Relaxed structures from a DFT study of H2S adsorbed on bare β-Mo2N(001)

They can include metastable forms and reference structures, such as a clean host or a free molecule. Learned potentials proposed many of the starting structures, and made any amorphous part.

A slab (H2Mo64N32S), relaxed in RPBE with the first 48 atoms held:
99
Lattice="12.137 0 0 0 12.137 0 0 0 23.2346" pbc="T T F"
Mo 3.035 0 5.051
Mo 9.103 0 5.051
Mo 0 3.035 5.051
Mo 6.068 3.035 5.051
Mo 3.035 6.068 5.051
Mo 9.103 6.068 5.051
Mo 0 9.103 5.051
Mo 6.068 9.103 5.051
N 4.551 1.517 5.163
N 10.62 1.517 5.163
N 1.517 4.551 5.163
N 7.586 4.551 5.163
N 4.551 7.586 5.163
N 10.62 7.586 5.163
N 1.517 10.62 5.163
N 7.586 10.62 5.163
Mo 0 0 5.274
Mo 6.068 0 5.274
Mo 3.035 3.035 5.274
Mo 9.103 3.035 5.274
Mo 0 6.068 5.274
Mo 6.068 6.068 5.274
Mo 3.035 9.103 5.274
Mo 9.103 9.103 5.274
Mo 1.517 1.517 7.046
Mo 7.586 1.517 7.046
Mo 4.551 4.551 7.046
Mo 10.62 4.551 7.046
Mo 1.517 7.586 7.046
Mo 7.586 7.586 7.046
Mo 4.551 10.62 7.046
Mo 10.62 10.62 7.046
N 3.035 0 7.157
N 9.103 0 7.157
N 0 3.035 7.157
N 6.068 3.035 7.157
N 3.035 6.068 7.157
N 9.103 6.068 7.157
N 0 9.103 7.157
N 6.068 9.103 7.157
Mo 4.551 1.517 7.269
Mo 10.62 1.517 7.269
Mo 1.517 4.551 7.269
Mo 7.586 4.551 7.269
Mo 4.551 7.586 7.269
Mo 10.62 7.586 7.269
Mo 1.517 10.62 7.269
Mo 7.586 10.62 7.269
N 1.516 1.524 9.183
N 7.585 1.514 9.172
N 4.548 4.552 9.172
N 10.614 4.553 9.175
N 1.519 7.594 9.18
N 7.591 7.575 9.176
N 4.555 10.623 9.176
N 10.625 10.621 9.178
Mo 0.015 0.009 9.313
Mo 3.027 3.03 9.302
Mo 9.088 3.03 9.292
Mo 6.113 3.081 9.345
Mo 6.07 6.056 9.289
Mo 12.131 6.08 9.289
Mo 3.041 9.117 9.31
Mo 6.072 9.107 9.349
Mo 9.111 9.09 9.29
Mo 3.025 12.127 9.338
Mo 6.067 12.136 9.29
Mo 9.115 0.008 9.399
Mo 12.134 3.042 9.391
Mo 3.025 6.062 9.399
Mo 9.114 6.074 9.4
Mo 12.1 9.069 9.395
Mo 10.624 1.519 11.1
Mo 7.579 4.549 11.118
Mo 1.521 4.551 11.1
Mo 4.554 7.584 11.12
Mo 10.623 7.591 11.101
Mo 7.586 10.626 11.12
Mo 1.575 10.681 11.142
Mo 1.592 1.387 11.211
Mo 4.494 1.456 11.174
Mo 7.599 1.583 11.177
Mo 4.596 4.532 11.176
Mo 10.645 4.552 11.17
Mo 1.495 7.537 11.178
Mo 7.547 7.647 11.175
Mo 10.587 10.619 11.177
Mo 4.441 10.652 11.205
H 6.018 2.998 11.448
H 6.068 9.102 11.413
N 6.129 12.129 11.419
N 2.997 3.089 11.454
N 9.135 3.063 11.496
N 6.083 6.071 11.48
N 12.117 6.065 11.51
N 2.997 9.026 11.469
N 9.126 9.091 11.499
N 12.066 12.129 11.484
S 3.073 0.013 12.754
